Relaxed structures from a DFT study of N on Si's site next to Pt on Si's site in Si (Fd-3m)

They can include metastable forms, forms that only their symmetry keeps from distorting, and reference structures, such as a clean host or a free molecule. Many lattices were held, and may come from another functional. Learned potentials proposed many of the starting structures, and made any amorphous part.

A supercell with the defect (1 N, 1 Pt and 214 Si atoms, net moment 1 μB), relaxed in HSE06:
216
Lattice="16.3327 0 0 0 0 16.3327 0 -16.3327 0" pbc="T T T"
Si 11.4 -15.826 0.377
Pt 9.03 -1.859 0.503
Si 6.216 -15.75 0.684
Si 0.681 -15.654 0.675
Si 3.437 -12.962 0.679
Si 14.263 -12.957 0.668
Si 8.852 -12.94 0.679
Si 0.669 -10.218 0.677
Si 6.13 -10.215 0.679
Si 11.565 -10.207 0.675
Si 3.4 -7.488 0.68
Si 8.84 -7.473 0.684
Si 14.258 -7.451 0.68
Si 0.672 -4.759 0.678
Si 6.136 -4.747 0.683
Si 11.474 -4.665 0.69
Si 3.411 -2.048 0.682
Si 14.284 -2.037 0.68
Si 10.19 -14.408 1.925
Si 12.818 -0.7 1.928
Si 4.819 -14.342 2.03
Si 15.637 -14.301 2.028
Si 2.05 -11.588 2.032
Si 7.489 -11.577 2.038
Si 12.919 -11.585 2.027
Si 4.759 -8.857 2.039
Si 10.203 -8.844 2.035
Si 15.631 -8.839 2.033
Si 2.029 -6.132 2.038
Si 7.468 -6.126 2.049
Si 12.879 -6.067 2.032
Si 4.754 -3.423 2.05
Si 15.646 -3.401 2.038
Si 10.059 -3.278 2.046
Si 7.595 -0.846 2.031
Si 2.044 -0.685 2.035
Si 14.218 -15.665 3.326
Si 11.556 -13.006 3.325
Si 3.42 -15.666 3.391
Si 8.851 -15.701 3.377
Si 0.676 -12.942 3.391
Si 6.135 -12.946 3.396
Si 3.399 -10.219 3.4
Si 8.848 -10.214 3.396
Si 14.278 -10.214 3.391
Si 0.668 -7.492 3.401
Si 6.118 -7.497 3.406
Si 11.556 -7.468 3.392
Si 3.387 -4.774 3.408
Si 14.279 -4.755 3.399
Si 8.813 -4.744 3.402
Si 6.139 -2.083 3.402
Si 0.674 -2.041 3.396
Si 11.538 -2.041 3.389
Si 2.049 -14.299 4.75
Si 7.497 -14.31 4.746
Si 12.921 -14.301 4.739
Si 10.211 -11.609 4.717
Si 12.922 -8.839 4.749
Si 15.612 -0.677 4.719
Si 4.766 -11.583 4.757
Si 15.652 -11.57 4.751
Si 2.037 -8.853 4.759
Si 7.486 -8.857 4.765
Si 4.755 -6.133 4.769
Si 10.198 -6.11 4.756
Si 15.64 -6.124 4.759
Si 2.031 -3.403 4.765
Si 7.466 -3.424 4.801
Si 12.922 -3.394 4.756
Si 4.779 -0.691 4.754
Si 10.214 -0.678 4.774
Si 0.67 -15.659 6.096
Si 6.135 -15.66 6.116
Si 11.573 -15.649 6.127
Si 3.405 -12.939 6.122
Si 8.853 -12.941 6.111
Si 14.287 -12.934 6.104
Si 0.678 -10.211 6.122
Si 6.126 -10.22 6.124
Si 11.562 -10.219 6.096
Si 3.396 -7.494 6.128
Si 8.842 -7.484 6.123
Si 14.282 -7.483 6.123
Si 0.668 -4.763 6.126
Si 11.563 -4.755 6.119
Si 3.404 -2.047 6.122
Si 8.846 -2.044 6.128
Si 14.285 -2.035 6.117
Si 6.109 -4.78 6.153
Si 4.774 -14.298 7.483
Si 10.213 -14.287 7.485
Si 15.659 -14.29 7.467
Si 2.046 -11.571 7.481
Si 7.493 -11.579 7.485
Si 12.932 -11.561 7.467
Si 4.765 -8.856 7.485
Si 10.209 -8.847 7.485
Si 15.65 -8.843 7.481
Si 2.035 -6.125 7.485
Si 7.485 -6.136 7.502
Si 12.923 -6.116 7.485
Si 4.753 -3.404 7.502
Si 10.207 -3.4 7.491
Si 15.643 -3.395 7.487
Si 2.042 -0.679 7.484
Si 7.49 -0.682 7.49
Si 12.934 -0.675 7.486
Si 8.854 -15.65 8.848
Si 14.303 -15.646 8.837
Si 0.688 -12.932 8.841
Si 11.575 -12.916 8.837
Si 3.405 -10.213 8.849
Si 14.289 -10.201 8.842
Si 0.675 -7.483 8.85
Si 11.57 -2.035 8.848
Si 3.427 -15.659 8.858
Si 6.134 -12.94 8.852
Si 8.851 -10.215 8.854
Si 6.123 -7.499 8.857
Si 11.561 -7.462 8.861
Si 3.39 -4.767 8.858
Si 8.847 -4.762 8.854
Si 14.28 -4.754 8.854
Si 0.674 -2.037 8.853
Si 6.127 -2.041 8.854
Si 2.058 -14.292 10.204
Si 7.498 -14.299 10.222
Si 12.95 -14.27 10.185
Si 4.772 -11.573 10.209
Si 10.217 -11.575 10.223
Si 15.661 -11.56 10.199
Si 7.492 -8.851 10.221
Si 2.044 -8.845 10.208
Si 12.929 -8.832 10.206
Si 4.761 -6.129 10.212
Si 10.209 -6.083 10.25
Si 15.647 -6.117 10.21
Si 2.035 -3.397 10.218
Si 7.485 -3.404 10.211
Si 12.921 -3.39 10.222
Si 4.804 -0.679 10.247
Si 10.215 -0.673 10.211
Si 15.646 -0.67 10.221
Si 11.594 -15.626 11.54
Si 6.2 -15.666 11.638
Si 0.696 -15.648 11.567
Si 8.859 -12.952 11.591
Si 3.422 -12.938 11.576
Si 14.303 -12.916 11.562
Si 0.685 -10.202 11.571
Si 6.133 -10.22 11.582
Si 11.571 -10.191 11.57
Si 3.401 -7.488 11.579
Si 8.847 -7.471 11.582
Si 14.282 -7.466 11.577
Si 0.668 -4.755 11.582
Si 6.122 -4.765 11.569
Si 11.555 -4.687 11.639
Si 3.41 -2.04 11.576
Si 8.848 -2.039 11.566
Si 14.27 -2.03 11.589
Si 4.79 -14.305 12.941
Si 10.25 -14.311 12.946
Si 15.675 -14.274 12.918
Si 2.057 -11.567 12.929
Si 7.501 -11.587 12.943
Si 12.945 -11.545 12.919
Si 4.773 -8.849 12.938
Si 10.208 -8.834 12.939
Si 15.653 -8.832 12.93
Si 2.039 -6.118 12.937
Si 7.488 -6.102 12.943
Si 12.915 -6.097 12.942
Si 4.774 -3.4 12.934
Si 15.634 -3.388 12.942
Si 2.051 -0.679 12.936
Si 12.914 -0.636 12.943
Si 10.187 -3.284 13.032
Si 7.599 -0.702 13.031
Si 3.422 -15.66 14.3
Si 14.312 -15.627 14.27
Si 6.204 -13.011 14.306
Si 0.695 -12.923 14.291
Si 11.592 -12.911 14.271
Si 3.427 -10.225 14.299
Si 8.852 -10.208 14.295
Si 14.294 -10.191 14.292
Si 0.662 -7.462 14.299
Si 6.13 -7.477 14.296
Si 11.557 -7.46 14.303
Si 3.409 -4.759 14.294
Si 8.821 -4.71 14.326
Si 14.211 -4.684 14.305
Si 6.158 -2.066 14.31
Si 0.681 -2.036 14.294
Si 9.155 -15.813 14.43
Si 11.417 -1.732 14.425
N 10.457 -0.438 15.386
Si 2.052 -14.297 15.65
Si 12.898 -14.323 15.619
Si 4.811 -11.615 15.649
Si 10.214 -11.577 15.647
Si 15.636 -11.583 15.645
Si 2.037 -8.851 15.65
Si 15.606 -6.078 15.649
Si 15.645 -0.674 15.646
Si 7.615 -14.412 15.666
Si 7.489 -8.844 15.655
Si 12.92 -8.832 15.652
Si 4.769 -6.117 15.658
Si 10.186 -6.09 15.657
Si 2.042 -3.401 15.654
Si 7.527 -3.332 15.747
Si 12.813 -3.272 15.665
Si 4.788 -0.701 15.651
